Relaxed point defects in AsInO4 (Pbcn)

Each is one defect in a periodic cell, named by the atoms that it adds and removes. Nearby atoms may have rearranged, and its site needn't be the most stable one. Unless it was free, the lattice is the bulk crystal's, which may come from another functional.

As in place of one O atom (As17In16O63, charge +5), loosely relaxed in r2SCAN:
96
Lattice="0 0 -9.5103 9.4929 0 -4.7551 0 -11.7226 0" pbc="T T T"
O 8.599 -9.617 -13.671
As 9.32 -11.12 -13.181
In 9.208 -7.66 -13.054
O 5.932 -9.641 -12.406
O 6.028 -3.778 -12.38
O 6.141 -6.384 -12.218
O 5.81 -0.535 -12.154
O 8.486 -11.154 -11.608
O 8.138 -5.328 -11.611
O 8.467 -2.054 -11.44
O 8.198 -7.932 -11.299
In 7.115 -9.752 -10.671
As 2.49 -6.622 -10.705
As 7.127 -6.629 -10.705
In 4.747 -3.868 -10.664
In 9.468 -3.869 -10.713
As 4.741 -0.835 -10.664
As 9.471 -0.828 -10.705
O 6.048 -7.927 -10.131
O 5.789 -2.069 -9.995
O 0.996 -11.184 -9.825
O 5.718 -11.156 -9.78
O 1.365 -5.445 -9.813
O 6.097 -5.331 -9.822
O 1.506 -8.169 -9.545
O 3.435 -6.409 -9.189
O 8.104 -6.384 -9.195
O 3.721 -0.515 -9.159
O 8.422 -0.519 -9.23
O 3.573 -9.634 -9.048
O 8.35 -9.623 -8.963
O 3.403 -3.812 -8.986
O 8.16 -3.758 -9.031
In 9.432 -7.802 -8.359
In 4.97 -7.746 -8.4
As 4.781 -10.985 -8.26
As 9.378 -10.911 -8.349
As 2.365 -5.061 -8.309
As 7.126 -4.993 -8.334
In 2.358 -1.994 -8.322
In 7.098 -1.981 -8.319
As 2.202 -9.047 -8.119
O 5.72 -9.615 -7.671
O 6.05 -3.765 -7.66
O 1.311 -3.817 -7.644
O 1.011 -0.428 -7.482
O 1.3 -6.437 -7.442
O 6.096 -6.342 -7.436
O 5.75 -0.52 -7.385
O 3.276 -8.099 -6.985
O 8.465 -11.18 -6.816
O 3.689 -11.132 -6.796
O 3.347 -5.433 -6.806
O 8.118 -5.317 -6.843
O 8.465 -2.106 -6.69
O 8.191 -7.921 -6.569
O 3.658 -2.056 -6.603
In 7.101 -9.709 -5.968
As 7.091 -6.638 -5.964
In 4.723 -3.889 -5.974
As 2.261 -6.663 -5.929
In 9.476 -3.916 -5.934
As 4.713 -0.829 -5.896
In 2.466 -9.918 -5.454
O 1.349 -8.066 -5.348
O 6.06 -7.926 -5.279
O 1.045 -2.057 -5.284
O 5.74 -2.079 -5.232
O 0.908 -11.171 -5.097
O 5.766 -11.158 -5.06
O 6.062 -5.318 -5.071
O 1.272 -5.42 -5.025
O 3.342 -6.515 -4.486
O 8.109 -6.286 -4.505
O 8.39 -0.585 -4.541
O 3.703 -0.446 -4.424
O 3.372 -3.844 -4.294
O 8.131 -3.75 -4.258
O 3.783 -9.596 -3.997
As 2.354 -5.078 -3.571
As 7.073 -4.99 -3.582
In 2.385 -2.017 -3.574
In 7.058 -2.017 -3.554
As 4.89 -10.92 -3.5
In 4.824 -7.797 -3.496
O 1.012 -9.623 -3.043
O 1.337 -3.834 -2.86
O 1.028 -0.487 -2.724
O 1.369 -6.483 -2.624
O 3.442 -5.378 -2.105
O 3.819 -11.203 -2.039
O 3.698 -2.075 -1.859
O 3.371 -8.003 -1.805
In 2.339 -9.875 -1.516
As 0.01 -0.872 -1.281
O 1.03 -2.085 -0.518

As in place of one O atom (As17In16O63, charge +7), loosely relaxed in r2SCAN:
96
Lattice="0 0 -9.5103 9.4929 0 -4.7551 0 -11.7226 0" pbc="T T T"
As 9.477 -10.708 -13.118
In 9.484 -7.731 -13.079
As 9.487 -2.665 -13.132
As 7.077 -5.148 -13.036
O 5.826 -9.603 -12.397
O 6.184 -3.754 -12.424
O 6.097 -6.375 -12.17
O 5.823 -0.435 -12.136
O 8.775 -11.386 -11.622
O 8.163 -5.303 -11.601
O 8.645 -2.189 -11.64
O 8.174 -7.94 -11.382
O 3.693 -2.04 -11.307
In 4.789 -3.88 -10.77
In 2.419 -9.726 -10.687
In 7.066 -9.688 -10.654
As 7.131 -6.688 -10.671
As 4.768 -0.737 -10.695
In 9.451 -4.05 -10.392
O 1.268 -7.943 -10.039
O 6.076 -7.911 -9.998
O 5.733 -2.044 -9.958
O 6.094 -5.313 -9.855
O 5.755 -11.139 -9.81
O 1.318 -5.31 -9.817
O 0.97 -11.303 -9.697
O 1.078 -2.169 -9.688
O 3.666 -0.363 -9.272
O 3.338 -6.464 -9.234
O 8.148 -6.317 -9.215
O 8.386 -0.579 -9.157
O 8.455 -9.67 -8.989
O 3.672 -9.572 -8.996
O 3.441 -3.936 -9.046
O 8.094 -3.73 -8.891
In 2.975 -2.072 -8.472
As 2.409 -5.194 -8.389
As 4.718 -10.813 -8.33
In 4.738 -7.807 -8.321
In 9.475 -7.788 -8.302
As 7.001 -5.047 -8.324
In 7 -1.982 -8.187
O 5.958 -3.784 -7.669
O 1.079 -9.623 -7.646
O 5.77 -9.596 -7.648
O 1.21 -3.626 -7.584
O 5.658 -0.487 -7.486
O 6.04 -6.366 -7.435
O 1.311 -6.308 -7.426
O 3.321 -5.274 -6.851
O 8.044 -5.347 -6.855
O 3.659 -11.156 -6.832
O 8.436 -11.229 -6.744
O 3.394 -7.893 -6.644
O 8.137 -7.932 -6.616
O 8.584 -2.173 -6.644
O 3.593 -2.041 -6.542
In 7.014 -9.678 -5.965
As 7.086 -6.67 -5.958
In 4.714 -3.913 -5.954
As 9.428 -0.818 -5.972
As 4.686 -0.74 -5.976
In 2.403 -9.666 -5.898
As 2.375 -6.666 -5.927
As 0.01 -0.808 -5.677
O 5.8 -2.062 -5.505
O 1.058 -2.093 -5.291
O 1.314 -7.908 -5.245
O 6.049 -7.883 -5.236
O 5.791 -11.206 -5.055
O 1.452 -5.306 -5.053
O 6.161 -5.244 -5.058
O 1.047 -11.235 -4.972
O 3.442 -6.357 -4.463
O 8.141 -6.323 -4.46
O 8.33 -3.673 -4.37
O 3.794 -0.528 -4.418
O 8.569 -0.916 -4.319
O 8.323 -9.653 -4.21
O 3.718 -9.613 -4.25
O 3.554 -3.743 -4.196
In 6.7 -1.904 -3.707
As 4.764 -10.833 -3.564
As 2.505 -5.026 -3.583
In 2.48 -1.929 -3.559
As 0.006 -10.834 -3.465
In 4.737 -7.818 -3.545
O 1.406 -3.709 -3.035
O 1.028 -9.615 -2.805
O 1.323 -6.291 -2.689
O 1.037 -0.53 -2.595
O 3.746 -11.165 -2.094
O 3.393 -5.317 -2.05
O 3.371 -7.935 -1.915
In 0.058 -4.096 -1.566
As 2.33 -6.709 -1.237

As in place of one O atom (As17In16O63, charge -1), loosely relaxed in r2SCAN:
96
Lattice="0 0 -9.5103 9.4929 0 -4.7551 0 -11.7226 0" pbc="T T T"
As 9.379 -10.975 -13.149
In 9.387 -7.753 -13.114
In 7.108 -1.996 -13.068
O 6.053 -3.781 -12.389
O 5.813 -9.652 -12.341
O 6.099 -6.371 -12.183
O 5.75 -0.569 -12.181
O 8.415 -11.258 -11.585
O 8.128 -5.332 -11.583
O 8.13 -7.928 -11.364
O 8.374 -2.136 -11.345
In 7.125 -9.752 -10.665
As 7.115 -6.671 -10.675
In 4.725 -3.888 -10.697
As 9.455 -0.867 -10.724
As 4.734 -0.833 -10.677
In 2.329 -9.735 -10.616
O 0.938 -11.321 -9.963
O 6.065 -7.916 -10.005
O 5.754 -2.122 -10.009
O 5.855 -11.298 -9.795
O 1.356 -5.299 -9.823
O 6.106 -5.317 -9.815
O 4.015 -9.63 -9.193
O 3.33 -6.431 -9.2
O 8.139 -6.392 -9.184
O 3.744 -0.518 -9.176
O 8.439 -0.549 -9.228
O 8.476 -9.637 -9.011
O 3.424 -3.787 -8.999
O 8.181 -3.798 -8.997
In 7.119 -1.99 -8.36
As 4.839 -10.918 -8.315
As 9.469 -10.95 -8.338
In 4.754 -7.825 -8.304
As 2.365 -5.035 -8.313
As 7.125 -5.041 -8.321
In 2.365 -1.978 -8.341
As 1.585 -9.522 -7.93
O 1.328 -3.76 -7.655
O 5.864 -9.644 -7.635
O 6.082 -3.779 -7.644
O 0.934 -0.691 -7.467
O 6.083 -6.369 -7.443
O 1.366 -6.321 -7.413
O 5.817 -0.555 -7.422
O 8.441 -11.231 -6.875
O 3.821 -11.17 -6.808
O 3.417 -5.287 -6.834
O 8.121 -5.337 -6.816
O 3.502 -7.863 -6.558
O 8.108 -7.934 -6.645
O 3.701 -2.059 -6.626
O 8.405 -2.133 -6.643
In 7.102 -9.765 -5.958
In 0.003 -3.902 -5.964
In 4.746 -3.861 -5.959
In 9.489 -3.91 -5.965
As 9.472 -0.884 -6.002
As 7.078 -6.675 -5.949
As 2.409 -6.634 -5.931
As 4.752 -0.8 -5.944
In 2.411 -9.755 -5.637
O 1.005 -2.117 -5.256
O 1.382 -7.858 -5.163
O 6.056 -7.926 -5.239
O 5.766 -2.074 -5.238
O 0.976 -11.255 -5.071
O 1.408 -5.261 -5.086
O 6.089 -5.315 -5.065
O 5.772 -11.199 -5.02
O 8.101 -6.365 -4.458
O 8.414 -0.586 -4.494
O 3.429 -6.328 -4.432
O 3.713 -0.489 -4.446
O 8.319 -9.686 -4.291
O 8.151 -3.788 -4.248
O 3.457 -3.739 -4.233
O 3.766 -9.62 -4.139
As 2.394 -4.997 -3.578
As 7.096 -5.029 -3.562
In 2.381 -1.96 -3.594
As 4.79 -10.925 -3.509
In 0.029 -7.839 -3.494
In 4.763 -7.806 -3.518
O 1.084 -9.706 -2.932
O 1.351 -3.745 -2.89
O 0.964 -0.612 -2.76
O 1.364 -6.301 -2.739
O 3.395 -5.311 -2.062
O 3.743 -11.193 -2.035
O 3.387 -7.927 -1.88
O 3.672 -2.072 -1.852
As 2.341 -6.648 -1.227
O 1.156 -7.837 -0.759
O 1.011 -2.141 -0.53

As in place of one O atom (As17In16O63, charge +2, atomic moments summing to 0.7 μB), loosely relaxed in r2SCAN:
96
Lattice="0 0 -9.5103 9.4929 0 -4.7551 0 -11.7226 0" pbc="T T T"
In 9.351 -7.681 -13.154
O 5.905 -9.649 -12.369
O 6.06 -3.753 -12.381
O 6.113 -6.364 -12.193
O 5.811 -0.537 -12.128
O 8.556 -11.138 -11.654
O 8.135 -5.323 -11.604
O 8.174 -7.926 -11.39
O 8.439 -2.079 -11.42
In 7.148 -9.758 -10.69
As 2.375 -6.701 -10.69
As 7.121 -6.658 -10.699
In 4.727 -3.885 -10.699
As 4.721 -0.832 -10.652
O 1.02 -11.252 -10.019
O 1.319 -8.017 -10.02
O 6.071 -7.935 -10.025
O 5.765 -2.067 -9.976
O 5.656 -11.119 -9.773
O 1.336 -5.394 -9.805
O 6.095 -5.322 -9.826
O 8.412 -0.51 -9.296
O 3.368 -6.435 -9.182
O 8.125 -6.37 -9.213
O 3.702 -0.548 -9.139
O 8.389 -9.628 -9.005
O 3.401 -3.82 -9.002
O 8.158 -3.768 -9.024
O 3.329 -9.711 -8.877
As 0.009 -10.955 -8.482
As 9.408 -10.944 -8.395
In 4.784 -7.767 -8.308
In 9.451 -7.803 -8.348
As 2.355 -5.072 -8.308
As 7.11 -5.007 -8.336
In 2.359 -2.046 -8.323
In 7.124 -1.976 -8.337
As 4.729 -11.004 -8.231
As 1.844 -9.5 -7.853
O 5.657 -9.618 -7.667
O 1.298 -3.815 -7.654
O 6.062 -3.761 -7.651
O 1.029 -0.602 -7.509
O 1.363 -6.419 -7.432
O 6.086 -6.354 -7.449
O 5.773 -0.53 -7.395
O 8.45 -11.189 -6.884
O 3.375 -5.326 -6.814
O 8.112 -5.316 -6.841
O 3.736 -11.212 -6.73
O 8.428 -2.102 -6.66
O 3.512 -7.904 -6.558
O 8.142 -7.918 -6.641
O 3.697 -2.083 -6.584
In 7.109 -9.725 -5.979
As 7.084 -6.645 -5.97
As 0.004 -0.831 -6.02
As 2.398 -6.676 -5.927
In 0.003 -3.894 -5.938
In 4.735 -3.884 -5.949
As 4.738 -0.837 -5.885
In 2.462 -9.774 -5.451
O 6.087 -7.93 -5.256
O 1.025 -2.08 -5.286
O 1.336 -7.943 -5.249
O 5.788 -2.076 -5.225
O 0.96 -11.201 -5.12
O 1.362 -5.355 -5.054
O 6.071 -5.316 -5.063
O 5.788 -11.171 -5.034
O 8.102 -6.314 -4.493
O 8.484 -0.515 -4.528
O 3.389 -6.411 -4.411
O 3.744 -0.491 -4.389
O 8.502 -9.589 -4.307
O 8.142 -3.758 -4.27
O 3.423 -3.802 -4.226
O 3.795 -9.615 -3.99
As 2.375 -5.067 -3.554
As 7.091 -4.991 -3.57
In 2.375 -2.012 -3.588
In 7.139 -1.969 -3.579
As 4.88 -10.936 -3.484
In 4.818 -7.786 -3.516
O 1.049 -9.666 -3.082
O 1.322 -3.812 -2.888
O 0.97 -0.568 -2.806
O 1.357 -6.44 -2.669
O 3.784 -11.203 -2.024
O 3.378 -5.359 -2.043
O 3.442 -7.968 -1.83
O 3.688 -2.071 -1.849
In 2.336 -9.775 -1.465
As 0.014 -0.865 -1.286
In -0.001 -3.914 -1.194
O 1.037 -2.112 -0.559

As in place of one O atom (As17In16O63, charge +4, atomic moments summing to 0.8 μB), loosely relaxed in r2SCAN:
96
Lattice="0 0 -9.5103 9.4929 0 -4.7551 0 -11.7226 0" pbc="T T T"
As 9.433 -10.97 -13.134
In 9.162 -7.701 -13.101
O 5.914 -9.643 -12.385
O 6.043 -3.749 -12.38
O 6.145 -6.377 -12.22
O 5.796 -0.543 -12.151
O 8.439 -11.223 -11.597
O 8.142 -5.325 -11.612
O 8.428 -2.11 -11.409
O 8.212 -7.932 -11.301
In 7.142 -9.78 -10.682
As 2.48 -6.647 -10.704
As 7.138 -6.63 -10.71
In 4.749 -3.862 -10.675
In 9.476 -3.887 -10.693
As 9.454 -0.862 -10.734
As 4.731 -0.834 -10.656
O 6.068 -7.933 -10.133
O 5.768 -2.062 -9.966
O 1.042 -11.198 -9.921
O 5.694 -11.139 -9.778
O 1.369 -5.449 -9.82
O 6.1 -5.326 -9.827
O 1.496 -8.149 -9.614
O 3.436 -6.427 -9.189
O 8.108 -6.381 -9.196
O 3.703 -0.504 -9.154
O 8.409 -0.532 -9.234
O 3.547 -9.609 -9.013
O 8.354 -9.631 -8.968
O 3.4 -3.821 -8.987
O 8.161 -3.756 -9.016
As 9.377 -10.939 -8.358
In 9.436 -7.82 -8.376
In 4.991 -7.75 -8.405
As 4.76 -10.979 -8.254
As 2.364 -5.074 -8.315
As 7.121 -4.984 -8.333
In 2.343 -2.009 -8.314
In 7.112 -1.97 -8.298
As 2.191 -8.947 -8.096
O 5.715 -9.617 -7.665
O 6.047 -3.753 -7.658
O 1.298 -3.852 -7.647
O 1.321 -6.5 -7.461
O 6.088 -6.322 -7.438
O 1.02 -0.568 -7.438
O 5.737 -0.515 -7.382
O 3.347 -8.047 -6.923
O 8.46 -11.171 -6.83
O 3.68 -11.13 -6.788
O 3.343 -5.417 -6.807
O 8.112 -5.298 -6.841
O 8.175 -7.897 -6.602
O 3.665 -2.063 -6.596
O 8.449 -2.074 -6.636
In 7.106 -9.71 -5.97
As 7.089 -6.623 -5.968
In 4.722 -3.879 -5.968
As 2.298 -6.686 -5.936
In 9.48 -3.895 -5.935
As 4.71 -0.827 -5.888
In 2.448 -9.943 -5.441
O 1.373 -8.076 -5.338
O 6.055 -7.905 -5.286
O 1.009 -2.092 -5.248
O 5.745 -2.07 -5.22
O 0.891 -11.192 -5.114
O 5.76 -11.165 -5.055
O 6.063 -5.3 -5.069
O 1.288 -5.442 -5.034
O 3.359 -6.508 -4.48
O 8.112 -6.264 -4.511
O 8.478 -0.506 -4.495
O 3.688 -0.451 -4.423
O 8.46 -9.572 -4.253
O 3.374 -3.846 -4.282
O 8.138 -3.737 -4.262
O 3.793 -9.597 -4.015
As 2.36 -5.093 -3.571
As 7.076 -4.965 -3.58
In 2.362 -2.022 -3.569
In 7.12 -1.961 -3.578
As 4.886 -10.924 -3.497
In 4.833 -7.802 -3.497
O 1.027 -9.642 -3.074
O 1.329 -3.856 -2.868
O 1.002 -0.517 -2.752
O 1.374 -6.505 -2.632
O 3.437 -5.386 -2.098
O 3.808 -11.207 -2.044
O 3.69 -2.076 -1.854
O 3.388 -8.011 -1.811
In 2.332 -9.874 -1.514
As 0.026 -0.834 -1.239
O 1.049 -2.095 -0.533

As in place of one O atom (As17In16O63, charge +6, atomic moments summing to 0.8 μB), loosely relaxed in r2SCAN:
96
Lattice="0 0 -9.5103 9.4929 0 -4.7551 0 -11.7226 0" pbc="T T T"
As 9.411 -10.782 -13.161
As 7.107 -5.116 -13.013
O 5.824 -9.614 -12.408
O 6.172 -3.746 -12.419
O 6.117 -6.367 -12.173
O 5.806 -0.459 -12.17
O 8.683 -11.373 -11.61
O 8.17 -5.296 -11.57
O 8.508 -2.187 -11.491
O 8.179 -7.937 -11.377
O 3.695 -2.046 -11.327
In 4.786 -3.881 -10.757
In 2.408 -9.736 -10.692
In 7.086 -9.701 -10.674
As 7.137 -6.684 -10.667
As 4.768 -0.744 -10.714
As 9.412 -0.848 -10.453
In 9.455 -4.058 -10.357
O 1.281 -7.952 -10.039
O 6.085 -7.915 -9.999
O 5.735 -2.043 -9.968
O 5.756 -11.14 -9.824
O 1.321 -5.32 -9.823
O 6.096 -5.317 -9.839
O 1.062 -2.199 -9.849
O 1 -11.294 -9.734
O 3.678 -0.368 -9.285
O 3.342 -6.446 -9.224
O 8.154 -6.32 -9.202
O 8.367 -0.568 -9.127
O 8.456 -9.659 -8.997
O 3.684 -9.57 -9.005
O 3.428 -3.917 -9.038
O 8.085 -3.724 -8.879
In 2.938 -2.049 -8.489
As 2.382 -5.176 -8.37
As 4.722 -10.814 -8.338
In 0 -7.775 -8.324
In 4.744 -7.799 -8.319
In 9.487 -7.802 -8.303
As 7.014 -5.043 -8.309
As 0.128 -2.547 -8.255
In 6.989 -1.981 -8.185
O 1.036 -9.707 -7.659
O 5.956 -3.789 -7.655
O 5.774 -9.596 -7.65
O 1.246 -3.741 -7.578
O 5.661 -0.487 -7.486
O 1.328 -6.36 -7.428
O 6.068 -6.367 -7.415
O 3.34 -5.307 -6.852
O 3.658 -11.163 -6.848
O 8.464 -11.195 -6.763
O 8.075 -5.325 -6.843
O 3.404 -7.931 -6.643
O 8.159 -7.915 -6.605
O 8.514 -2.129 -6.614
O 3.604 -2.049 -6.569
In 7.027 -9.671 -5.974
As 9.451 -0.805 -5.988
As 4.684 -0.743 -5.98
In 2.371 -9.706 -5.916
As 2.391 -6.695 -5.935
As 7.122 -6.648 -5.934
In 4.705 -3.919 -5.946
O 5.784 -2.061 -5.473
O 1.323 -7.931 -5.25
O 1.03 -2.098 -5.303
O 6.08 -7.862 -5.219
O 5.779 -11.199 -5.073
O 1.451 -5.338 -5.054
O 1.004 -11.262 -5.017
O 6.202 -5.203 -5.048
O 3.447 -6.37 -4.464
O 8.181 -6.287 -4.439
O 8.529 -0.707 -4.361
O 3.769 -0.526 -4.437
O 3.719 -9.613 -4.27
O 8.332 -9.627 -4.238
O 3.524 -3.758 -4.204
O 8.401 -3.552 -4.249
In 6.771 -1.912 -3.706
As 4.756 -10.84 -3.581
As 2.482 -5.047 -3.575
In 2.459 -1.947 -3.579
As 0.006 -10.847 -3.496
In 4.745 -7.822 -3.543
O 1.365 -3.739 -3.039
O 1.054 -9.632 -2.851
O 1.344 -6.325 -2.693
O 1.028 -0.55 -2.639
O 3.746 -11.165 -2.105
O 3.393 -5.314 -2.049
O 3.389 -7.936 -1.9
In 0.048 -4.023 -1.484
As 2.341 -6.708 -1.224

As in place of one In atom (As17In15O64, charge +2), loosely relaxed in r2SCAN:
96
Lattice="0 0 -9.5103 9.4929 0 -4.7551 0 -11.7226 0" pbc="T T T"
O 8.528 -9.388 -13.743
As 9.489 -10.806 -13.066
As 9.491 -7.862 -13.061
As 7.147 -5.004 -13.037
O 5.809 -9.63 -12.382
O 6.079 -3.767 -12.403
O 6.164 -6.394 -12.209
O 5.77 -0.525 -12.184
O 8.494 -11.099 -11.588
O 8.156 -5.28 -11.555
O 8.321 -7.91 -11.542
O 8.501 -2.022 -11.422
In 7.108 -9.77 -10.679
As 2.297 -6.634 -10.654
As 7.185 -6.634 -10.725
In 4.746 -3.882 -10.697
As 4.743 -0.825 -10.692
O 6.179 -7.94 -10.088
O 5.791 -2.086 -10.01
O 0.985 -2.02 -9.959
O 5.748 -11.197 -9.808
O 0.991 -11.098 -9.79
O 1.16 -7.908 -9.834
O 1.331 -5.276 -9.824
O 6.115 -5.342 -9.818
O 3.322 -6.391 -9.172
O 8.17 -6.396 -9.224
O 3.718 -0.524 -9.199
O 8.484 -0.51 -9.208
O 3.678 -9.631 -9.001
O 8.447 -9.627 -9.016
O 3.413 -3.759 -8.984
O 8.163 -3.779 -8.958
As 2.349 -4.994 -8.351
As 4.727 -10.902 -8.321
As 9.488 -10.878 -8.312
In 4.752 -7.833 -8.347
In 9.487 -7.842 -8.31
As 7.114 -5.061 -8.304
In 7.097 -1.966 -8.31
In 2.354 -1.941 -8.293
O 5.772 -9.626 -7.667
O 0.957 -9.39 -7.632
O 1.29 -3.794 -7.63
O 6.068 -3.81 -7.607
O 1.159 -6.569 -7.487
O 6.113 -6.412 -7.431
O 5.751 -0.517 -7.429
O 1.051 -0.372 -7.431
O 3.719 -11.183 -6.818
O 8.464 -11.151 -6.815
O 3.252 -5.379 -6.832
O 8.163 -5.376 -6.814
O 8.149 -7.994 -6.661
O 3.39 -7.944 -6.639
O 3.698 -2.085 -6.62
O 8.408 -2.028 -6.586
In 7.07 -9.745 -5.966
In 9.47 -3.834 -5.989
In 2.417 -9.746 -5.904
As 2.312 -6.737 -5.932
As 7.167 -6.735 -5.943
In 4.744 -3.907 -5.933
In 0.016 -3.835 -5.886
As 0.022 -0.764 -5.942
As 4.743 -0.825 -5.935
As 9.464 -0.763 -5.928
O 5.788 -2.086 -5.251
O 1.077 -2.031 -5.285
O 1.336 -7.996 -5.202
O 6.092 -7.944 -5.235
O 1.02 -11.151 -5.053
O 5.766 -11.182 -5.053
O 1.318 -5.378 -5.059
O 6.23 -5.379 -5.042
O 8.315 -6.56 -4.38
O 3.37 -6.413 -4.442
O 3.733 -0.516 -4.443
O 8.436 -0.372 -4.437
O 3.416 -3.811 -4.265
O 3.713 -9.626 -4.204
O 8.201 -3.798 -4.244
As 2.37 -5.061 -3.57
In 2.388 -1.966 -3.563
In 7.131 -1.948 -3.578
As 4.759 -10.902 -3.549
In 4.733 -7.833 -3.525
O 1.036 -9.627 -2.854
O 1.322 -3.779 -2.915
O 1.001 -0.51 -2.662
O 1.313 -6.394 -2.645
O 3.738 -11.196 -2.063
O 3.368 -5.345 -2.055
O 3.696 -2.086 -1.865
O 3.303 -7.939 -1.782
In 2.375 -9.77 -1.192

As in place of one In atom (As17In15O64, charge +1, atomic moments summing to 0.9 μB), loosely relaxed in r2SCAN:
96
Lattice="0 0 -9.5103 9.4929 0 -4.7551 0 -11.7226 0" pbc="T T T"
O 8.509 -9.49 -13.75
As 9.488 -10.877 -13.068
As 9.491 -7.95 -13.067
As 7.135 -5.034 -13.073
O 5.807 -9.633 -12.386
O 6.083 -3.781 -12.392
O 6.128 -6.394 -12.2
O 5.765 -0.525 -12.186
O 8.486 -11.136 -11.582
O 8.148 -5.312 -11.576
O 8.237 -7.947 -11.469
O 8.481 -2.038 -11.402
In 7.107 -9.756 -10.677
As 7.157 -6.65 -10.722
As 2.329 -6.65 -10.661
In 4.742 -3.885 -10.69
As 4.741 -0.819 -10.691
O 6.135 -7.937 -10.053
O 5.788 -2.078 -10.012
O 1.003 -2.039 -9.979
O 1.249 -7.947 -9.91
O 5.747 -11.191 -9.81
O 0.998 -11.137 -9.798
O 1.337 -5.312 -9.805
O 6.113 -5.333 -9.823
O 3.357 -6.394 -9.18
O 8.155 -6.387 -9.221
O 3.718 -0.524 -9.195
O 8.479 -0.508 -9.201
O 3.677 -9.633 -8.995
O 8.446 -9.624 -9.005
O 3.402 -3.781 -8.989
O 8.161 -3.77 -8.989
As 4.727 -10.897 -8.32
As 9.489 -10.878 -8.313
In 4.746 -7.827 -8.335
In 9.488 -7.825 -8.312
As 2.351 -5.033 -8.308
As 7.113 -5.04 -8.319
In 2.368 -1.971 -8.309
In 7.104 -1.967 -8.314
O 5.778 -9.628 -7.665
O 0.978 -9.49 -7.631
O 1.309 -3.779 -7.622
O 6.065 -3.785 -7.633
O 1.315 -6.438 -7.436
O 6.107 -6.395 -7.447
O 5.751 -0.513 -7.433
O 1.041 -0.435 -7.431
O 3.721 -11.172 -6.814
O 8.469 -11.157 -6.812
O 3.35 -5.335 -6.809
O 8.14 -5.338 -6.828
O 8.149 -7.952 -6.641
O 3.42 -7.935 -6.614
O 3.695 -2.069 -6.617
O 8.424 -2.046 -6.606
In 7.081 -9.724 -5.968
In 9.479 -3.862 -5.957
In 2.406 -9.724 -5.904
As 2.359 -6.69 -5.926
As 7.127 -6.689 -5.943
In 0.004 -3.862 -5.913
In 4.742 -3.883 -5.935
As 0.014 -0.786 -5.932
As 4.743 -0.811 -5.936
As 9.472 -0.786 -5.94
O 6.067 -7.935 -5.256
O 5.789 -2.069 -5.256
O 1.061 -2.047 -5.266
O 1.336 -7.953 -5.229
O 1.017 -11.156 -5.058
O 5.765 -11.173 -5.057
O 6.134 -5.333 -5.061
O 1.345 -5.339 -5.042
O 3.378 -6.395 -4.423
O 8.171 -6.436 -4.435
O 3.734 -0.514 -4.439
O 8.444 -0.435 -4.44
O 3.708 -9.628 -4.206
O 3.419 -3.785 -4.239
O 8.175 -3.778 -4.248
As 4.757 -10.898 -3.552
As 2.372 -5.04 -3.552
In 2.381 -1.967 -3.56
In 7.116 -1.97 -3.564
In 4.74 -7.826 -3.536
O 1.039 -9.624 -2.866
O 1.324 -3.77 -2.883
O 1.007 -0.508 -2.671
O 1.329 -6.387 -2.65
O 3.736 -11.191 -2.062
O 3.372 -5.333 -2.047
O 3.695 -2.078 -1.86
O 3.35 -7.936 -1.817
In 2.377 -9.756 -1.195

In in place of one O atom (As16In17O63, charge +1), loosely relaxed in r2SCAN:
96
Lattice="0 0 -9.5103 9.4929 0 -4.7551 0 -11.7226 0" pbc="T T T"
As 9.394 -10.866 -13.101
In 9.211 -7.725 -13.144
O 5.863 -9.659 -12.355
O 6.047 -3.748 -12.39
O 6.118 -6.374 -12.207
O 5.784 -0.582 -12.179
O 8.342 -11.31 -11.571
O 8.131 -5.329 -11.607
O 8.396 -2.167 -11.381
O 8.179 -7.93 -11.339
In 7.138 -9.785 -10.683
As 2.382 -6.709 -10.679
As 7.12 -6.648 -10.701
In 4.72 -3.891 -10.693
In 9.491 -3.912 -10.682
As 4.749 -0.87 -10.665
As 9.44 -0.894 -10.749
O 6.072 -7.93 -10.064
O 1.096 -11.21 -10.018
O 5.775 -2.117 -9.981
O 1.38 -8.064 -9.91
O 5.761 -11.225 -9.799
O 1.334 -5.407 -9.805
O 6.096 -5.318 -9.829
O 3.383 -6.442 -9.179
O 8.117 -6.368 -9.205
O 3.739 -0.558 -9.167
O 8.409 -0.561 -9.223
O 3.719 -9.668 -9.083
O 8.38 -9.638 -8.991
O 3.387 -3.814 -8.997
O 8.164 -3.77 -8.999
As 9.399 -10.96 -8.379
In 9.446 -7.819 -8.352
As 4.779 -10.966 -8.306
In 4.875 -7.79 -8.343
As 2.349 -5.067 -8.309
As 7.111 -4.997 -8.331
In 2.339 -2.003 -8.306
In 7.125 -1.978 -8.295
In 2.03 -9.138 -7.986
O 5.777 -9.636 -7.677
O 1.286 -3.83 -7.649
O 6.05 -3.758 -7.648
O 6.086 -6.335 -7.456
O 1.36 -6.457 -7.441
O 1.002 -0.685 -7.404
O 5.78 -0.53 -7.407
O 8.481 -11.163 -6.853
O 3.746 -11.163 -6.805
O 3.366 -5.322 -6.807
O 8.106 -5.291 -6.831
O 3.488 -7.903 -6.633
O 8.151 -7.883 -6.633
O 3.684 -2.072 -6.602
O 8.465 -2.058 -6.619
In 7.096 -9.718 -5.998
As 7.077 -6.623 -5.972
As 2.391 -6.666 -5.92
In 4.72 -3.86 -5.946
As 4.727 -0.812 -5.925
In 2.383 -9.842 -5.467
O 6.051 -7.892 -5.283
O 1.357 -7.927 -5.221
O 0.977 -2.128 -5.214
O 5.768 -2.061 -5.237
O 0.887 -11.227 -5.125
O 6.062 -5.291 -5.069
O 5.765 -11.171 -5.05
O 1.355 -5.357 -5.038
O 8.094 -6.283 -4.498
O 8.493 -0.48 -4.511
O 3.397 -6.411 -4.416
O 3.703 -0.478 -4.439
O 8.295 -9.53 -4.296
O 8.138 -3.748 -4.268
O 3.413 -3.806 -4.224
O 3.767 -9.631 -4.026
As 7.076 -4.974 -3.574
In 2.365 -2.008 -3.583
In 7.164 -1.943 -3.597
As 4.86 -10.949 -3.506
In 4.808 -7.812 -3.521
As 2.375 -5.07 -3.54
O 1.059 -9.667 -3.106
O 1.33 -3.824 -2.86
O 0.996 -0.554 -2.791
O 1.351 -6.455 -2.648
O 3.803 -11.246 -2.05
O 3.387 -5.373 -2.042
O 3.409 -7.977 -1.857
O 3.692 -2.098 -1.863
In 2.373 -9.838 -1.504
In 0.001 -3.875 -1.182
As 0.067 -0.8 -1.229
O 1.064 -2.094 -0.532
